Relaxed structures: Fm-3m Cu(100) on Fd-3m Lu2Ti2O7(100)

8 cells of Cu(100) on 1 of Lu2Ti2O7(100), with [010] along [011]; the film is strained by −1.6% and −1.6% in the plane and +2.0% along its normal. The learned potential PET-MAD placed the film on the substrate, for up to three pairs of terminations. DFT then relaxed up to 6 Å on each side of the interface, with the rest of the substrate held and the rest of the film rigid, and the same atoms of each slab alone.

The interface (Cu56Lu16O56Ti16), relaxed in r2SCAN+rVV10:
144
Lattice="7.0265 0 0 0 7.0265 0 0 0 48" pbc="T T F"
O 4.75 1.929 6.927
O 4.758 5.097 6.93
Ti 4.697 3.513 7.814
Lu 5.204 0.005 7.865
O 3.217 3.514 9.011
O 3.661 0.001 9.221
O 5.637 2.237 9.207
O 5.636 4.782 9.21
O 6.994 7.024 9.555
Lu 3.578 1.779 10.35
Ti 6.825 1.707 10.433
Lu 3.577 5.252 10.35
Ti 6.823 5.31 10.435
O 0.046 3.511 11.238
O 1.541 1.456 11.411
O 1.54 5.573 11.411
O 5.525 1.45 11.657
O 3.549 3.514 11.698
O 5.524 5.577 11.658
O 3.53 0 12.195
Lu 1.743 3.51 12.801
Ti 1.794 7.024 12.759
Lu 5.252 3.514 12.908
Ti 5.277 0 12.991
O 0 0 13.699
O 2.046 1.467 14.108
O 4.981 1.467 14.108
O 0 3.513 14.108
O 2.046 5.559 14.108
O 4.981 5.559 14.108
O 3.513 3.513 14.517
Lu 0 1.757 15.35
Ti 3.513 1.757 15.35
Lu 0 5.27 15.35
Ti 3.513 5.27 15.35
O 3.513 0 16.183
O 0 0 16.592
O 2.046 2.046 16.592
O 4.981 2.046 16.592
O 2.046 4.981 16.592
O 4.981 4.981 16.592
O 0 3.513 17.002
Lu 1.757 0 17.834
Lu 5.27 0 17.834
Ti 1.757 3.513 17.834
Ti 5.27 3.513 17.834
O 3.513 3.513 18.667
O 3.513 0 19.077
O 1.467 2.046 19.077
O 5.559 2.046 19.077
O 1.467 4.981 19.077
O 5.559 4.981 19.077
O 0 0 19.486
Ti 0 1.757 20.319
Lu 3.513 1.757 20.319
Ti 0 5.27 20.319
Lu 3.513 5.27 20.319
O 0 3.513 21.152
O 1.467 1.467 21.561
O 5.559 1.467 21.561
O 3.513 3.513 21.561
O 1.467 5.559 21.561
O 5.559 5.559 21.561
O 3.513 0 21.97
Ti 1.731 0 22.684
Lu 1.717 3.515 22.704
Ti 5.301 0.002 22.815
Lu 5.259 3.49 22.857
O 0.018 0.008 23.557
O 0.045 3.515 23.928
O 1.999 1.495 24.012
O 1.983 5.537 24.034
O 5.093 1.524 24.245
O 5.087 5.52 24.241
O 3.541 3.521 24.378
Lu 0.096 1.737 25.21
Ti 3.362 1.743 25.176
Lu 0.048 5.319 25.173
Ti 3.372 5.297 25.174
O 3.509 0.011 25.992
O 0.306 7.021 26.37
O 2.219 2.195 26.529
O 6.833 3.545 26.541
O 2.329 4.84 26.596
Lu 1.935 6.978 27.614
Ti 1.219 3.544 27.686
O 1.072 1.995 28.717
O 1.034 5.168 28.678
Cu 0.132 6.217 30.231
Cu 1.968 1.033 30.314
Cu 5.409 0.957 30.327
Cu 0.068 2.739 30.271
Cu 3.748 2.736 30.338
Cu 2.047 4.539 30.293
Cu 5.348 4.537 30.329
Cu 3.698 6.335 30.333
Cu 0.169 0.98 32.074
Cu 3.669 1.017 32.137
Cu 1.912 2.784 32.109
Cu 5.466 2.757 32.105
Cu 0.172 4.504 32.084
Cu 3.662 4.521 32.116
Cu 1.907 6.291 32.089
Cu 5.466 6.265 32.112
Cu 1.915 1.012 33.946
Cu 5.445 1.004 33.938
Cu 0.172 2.755 33.948
Cu 3.691 2.768 33.947
Cu 1.918 4.531 33.949
Cu 5.437 4.516 33.941
Cu 3.684 6.276 33.934
Cu 0.175 6.271 33.954
Cu 0.17 1.007 35.774
Cu 3.684 1.007 35.774
Cu 1.927 2.763 35.774
Cu 5.44 2.763 35.774
Cu 0.17 4.52 35.774
Cu 3.684 4.52 35.774
Cu 1.927 6.277 35.774
Cu 5.44 6.277 35.774
Cu 1.927 1.008 37.566
Cu 5.44 1.008 37.566
Cu 0.17 2.764 37.566
Cu 3.683 2.764 37.566
Cu 1.927 4.521 37.566
Cu 5.44 4.521 37.566
Cu 0.17 6.278 37.566
Cu 3.683 6.278 37.566
Cu 0.168 1.006 39.376
Cu 3.681 1.006 39.376
Cu 1.925 2.763 39.376
Cu 5.438 2.763 39.376
Cu 0.168 4.519 39.376
Cu 3.681 4.519 39.376
Cu 1.925 6.276 39.376
Cu 5.438 6.276 39.376
Cu 1.924 1.005 41.132
Cu 5.438 1.005 41.132
Cu 0.168 2.762 41.132
Cu 3.681 2.762 41.132
Cu 1.924 4.519 41.132
Cu 5.438 4.519 41.132
Cu 0.168 6.275 41.132
Cu 3.681 6.275 41.132

The strained slab of Fm-3m Cu(100) alone (Cu56), relaxed in r2SCAN+rVV10:
56
Lattice="7.0265 0 0 0 7.0265 0 0 0 24" pbc="T T F"
Cu 1.935 1.011 6.559
Cu 5.448 1.011 6.559
Cu 0.178 2.767 6.559
Cu 3.692 2.767 6.559
Cu 1.935 4.524 6.559
Cu 5.448 4.524 6.559
Cu 0.178 6.281 6.559
Cu 3.692 6.281 6.559
Cu 0.178 1.011 8.335
Cu 3.692 1.011 8.335
Cu 1.935 2.768 8.335
Cu 5.448 2.768 8.335
Cu 0.178 4.524 8.335
Cu 3.692 4.524 8.335
Cu 1.935 6.281 8.335
Cu 5.448 6.281 8.335
Cu 1.935 1.011 10.172
Cu 5.449 1.011 10.172
Cu 0.179 2.768 10.172
Cu 3.692 2.768 10.172
Cu 1.935 4.524 10.172
Cu 5.449 4.524 10.172
Cu 0.179 6.281 10.172
Cu 3.692 6.281 10.172
Cu 0.179 1.011 11.998
Cu 3.693 1.011 11.998
Cu 1.936 2.768 11.998
Cu 5.449 2.768 11.998
Cu 0.179 4.524 11.998
Cu 3.693 4.524 11.998
Cu 1.936 6.281 11.998
Cu 5.449 6.281 11.998
Cu 1.936 1.012 13.791
Cu 5.449 1.012 13.791
Cu 0.179 2.769 13.791
Cu 3.693 2.769 13.791
Cu 1.936 4.525 13.791
Cu 5.449 4.525 13.791
Cu 0.179 6.282 13.791
Cu 3.693 6.282 13.791
Cu 0.177 1.01 15.601
Cu 3.69 1.01 15.601
Cu 1.934 2.767 15.601
Cu 5.447 2.767 15.601
Cu 0.177 4.523 15.601
Cu 3.69 4.523 15.601
Cu 1.934 6.28 15.601
Cu 5.447 6.28 15.601
Cu 1.934 1.009 17.357
Cu 5.447 1.009 17.357
Cu 0.177 2.766 17.357
Cu 3.69 2.766 17.357
Cu 1.934 4.523 17.357
Cu 5.447 4.523 17.357
Cu 0.177 6.279 17.357
Cu 3.69 6.279 17.357

The interface (Cu56Lu16O56Ti16), relaxed in r2SCAN+rVV10:
144
Lattice="7.0265 0 0 0 7.0265 0 0 0 48" pbc="T T F"
O 5.327 2.233 6.964
Ti 5.226 3.566 8.151
Lu 5.542 0.495 8.274
O 6.203 5.16 8.582
O 3.625 4.047 8.822
O 3.726 0.233 9.198
O 1.24 2.646 9.255
O 5.452 2.341 9.478
O 0.018 0.213 9.764
Lu 3.162 2.167 10.046
Ti 6.925 5.449 10.372
Ti 0.147 2.038 10.502
Lu 3.471 5.583 10.495
O 7.019 3.738 11.428
O 5.481 5.717 11.404
O 1.487 5.775 11.359
O 3.498 3.651 11.635
O 1.588 1.591 11.652
O 5.718 1.524 11.828
O 3.51 6.974 12.31
Ti 1.77 0.03 12.914
Ti 5.303 0.12 12.912
Lu 5.262 3.48 12.891
Lu 1.813 3.494 12.978
O 0 0 13.755
O 2.046 1.467 14.164
O 4.981 1.467 14.164
O 0 3.513 14.164
O 2.046 5.559 14.164
O 4.981 5.559 14.164
O 3.513 3.513 14.573
Lu 0 1.757 15.406
Ti 3.513 1.757 15.406
Lu 0 5.27 15.406
Ti 3.513 5.27 15.406
O 3.513 0 16.239
O 0 0 16.648
O 2.046 2.046 16.648
O 4.981 2.046 16.648
O 2.046 4.981 16.648
O 4.981 4.981 16.648
O 0 3.513 17.058
Lu 1.757 0 17.891
Lu 5.27 0 17.891
Ti 1.757 3.513 17.891
Ti 5.27 3.513 17.891
O 3.513 3.513 18.724
O 3.513 0 19.133
O 1.467 2.046 19.133
O 5.559 2.046 19.133
O 1.467 4.981 19.133
O 5.559 4.981 19.133
O 0 0 19.542
Ti 0 1.757 20.375
Lu 3.513 1.757 20.375
Ti 0 5.27 20.375
Lu 3.513 5.27 20.375
O 0 3.513 21.208
O 1.467 1.467 21.617
O 5.559 1.467 21.617
O 3.513 3.513 21.617
O 1.467 5.559 21.617
O 5.559 5.559 21.617
O 3.513 0 22.026
Lu 5.322 3.576 22.798
Ti 5.274 7.014 22.848
Lu 1.758 3.566 22.877
Ti 1.781 6.905 22.869
O 7.021 0.038 23.497
O 2.139 5.506 23.993
O 7.019 3.428 24.099
O 5.087 5.468 24.102
O 1.966 1.405 24.261
O 5.02 1.318 24.361
O 3.534 3.364 24.364
Lu 7.006 1.502 25.194
Ti 3.411 1.65 25.308
Ti 3.686 5.057 25.336
Lu 6.773 4.993 25.608
O 3.485 6.898 25.97
O 1.981 4.739 26.401
O 4.887 4.594 26.529
O 0.296 6.893 26.49
O 0.053 3.048 26.836
O 2.636 1.994 27.033
Lu 2.052 6.7 27.52
Ti 1.588 3.417 27.621
O 1.709 4.916 28.829
Cu 6.093 0.502 30.276
Cu 0.862 2.147 30.285
Cu 4.343 2.18 30.274
Cu 2.644 3.94 30.265
Cu 6.083 3.91 30.275
Cu 0.762 5.788 30.278
Cu 4.403 5.764 30.291
Cu 2.622 0.485 30.357
Cu 4.355 3.967 32.05
Cu 0.836 0.435 32.096
Cu 4.37 0.453 32.099
Cu 2.605 2.237 32.096
Cu 6.117 2.21 32.08
Cu 0.838 3.959 32.078
Cu 2.607 5.716 32.094
Cu 6.122 5.711 32.066
Cu 6.119 0.441 33.92
Cu 2.609 0.454 33.909
Cu 0.847 2.199 33.912
Cu 4.366 2.213 33.918
Cu 2.608 3.968 33.92
Cu 6.11 3.96 33.914
Cu 0.849 5.706 33.922
Cu 4.375 5.71 33.915
Cu 0.851 0.445 35.741
Cu 4.364 0.445 35.741
Cu 2.608 2.202 35.741
Cu 6.121 2.202 35.741
Cu 0.851 3.958 35.741
Cu 4.364 3.958 35.741
Cu 2.608 5.715 35.741
Cu 6.121 5.715 35.741
Cu 2.608 0.446 37.533
Cu 6.121 0.446 37.533
Cu 0.851 2.203 37.533
Cu 4.364 2.203 37.533
Cu 2.608 3.959 37.533
Cu 6.121 3.959 37.533
Cu 0.851 5.716 37.533
Cu 4.364 5.716 37.533
Cu 0.849 0.444 39.343
Cu 4.362 0.444 39.343
Cu 2.605 2.201 39.343
Cu 6.119 2.201 39.343
Cu 0.849 3.958 39.343
Cu 4.362 3.958 39.343
Cu 2.605 5.714 39.343
Cu 6.119 5.714 39.343
Cu 2.605 0.444 41.099
Cu 6.119 0.444 41.099
Cu 0.849 2.2 41.099
Cu 4.362 2.2 41.099
Cu 2.605 3.957 41.099
Cu 6.119 3.957 41.099
Cu 0.849 5.714 41.099
Cu 4.362 5.714 41.099
